Relaxed crystal structures

Li2ScTa2N5 (C2/m), relaxed in r2SCAN:
{"group": "I2/m", "cell": {"a": 6.933, "b": 4.245, "c": 7.01, "beta": 89.26}, "sites": [["Sc", "2a", 0, 0, 0], ["Ta", "4i", 0.4181, 0, 0.196], ["Li", "4i", 0.7998, 0, 0.4037], ["N", "2b", 0, 0.5, 0], ["N", "4i", 0.322, 0, 0.9185], ["N", "4i", 0.1085, 0, 0.2824]]}

LiSi4C2N3 (Cmc21), relaxed in r2SCAN:
{"group": "Cmc2_1", "cell": {"a": 15.247, "b": 5.292, "c": 4.915}, "sites": [["Li", "4a", 0, 0.3434, 0], ["Si", "8b", 0.098, 0.8398, 0.0057], ["Si", "8b", 0.2002, 0.3265, -0.0078], ["C", "8b", 0.1958, 0.3377, 0.3731], ["N", "8b", 0.1122, 0.8539, 0.3651], ["N", "4a", 0, 0.2813, 0.417]]}

LiSi2BN4 (Pmc21), relaxed in r2SCAN:
{"group": "Pmc2_1", "cell": {"a": 5.969, "b": 4.878, "c": 4.583}, "sites": [["Li", "2a", 0, 0.3335, 0], ["Si", "4c", 0.2538, 0.8333, 0.0177], ["B", "2b", 0.5, 0.3299, 0.0014], ["N", "4c", 0.2933, 0.8307, 0.3943], ["N", "2a", 0, 0.2792, 0.4227], ["N", "2b", 0.5, 0.358, 0.3726]]}

LiSi4C2N3 (Cmc21), relaxed in r2SCAN:
{"group": "Cmc2_1", "cell": {"a": 3, "b": 26.667, "c": 4.97}, "sites": [["Li", "4a", 0, 0.1625, 0], ["Si", "4a", 0, 0.0338, 0.4907], ["Si", "4a", 0, 0.5676, -0.0134], ["Si", "4a", 0, 0.6315, 0.5249], ["Si", "4a", 0, 0.23, 0.4723], ["C", "4a", 0, 0.0321, 0.8676], ["C", "4a", 0, 0.5692, 0.3648], ["N", "4a", 0, 0.6273, 0.8613], ["N", "4a", 0, 0.1665, 0.424], ["N", "4a", 0, 0.246, 0.8242]]}

LiSi4C2N3 (C2221), relaxed in r2SCAN:
{"group": "C222_1", "cell": {"a": 20.91, "b": 4.328, "c": 4.289}, "sites": [["Li", "4a", 0.0457, 0, 0], ["Si", "4a", 0.4548, 0, 0], ["Si", "4a", 0.8537, 0, 0], ["Si", "4a", 0.645, 0, 0], ["Si", "4a", 0.2514, 0, 0], ["C", "8c", 0.1975, 0.2453, 0.243], ["N", "8c", 0.1012, 0.268, 0.7245], ["N", "4b", 0, 0.2931, 0.25]]}
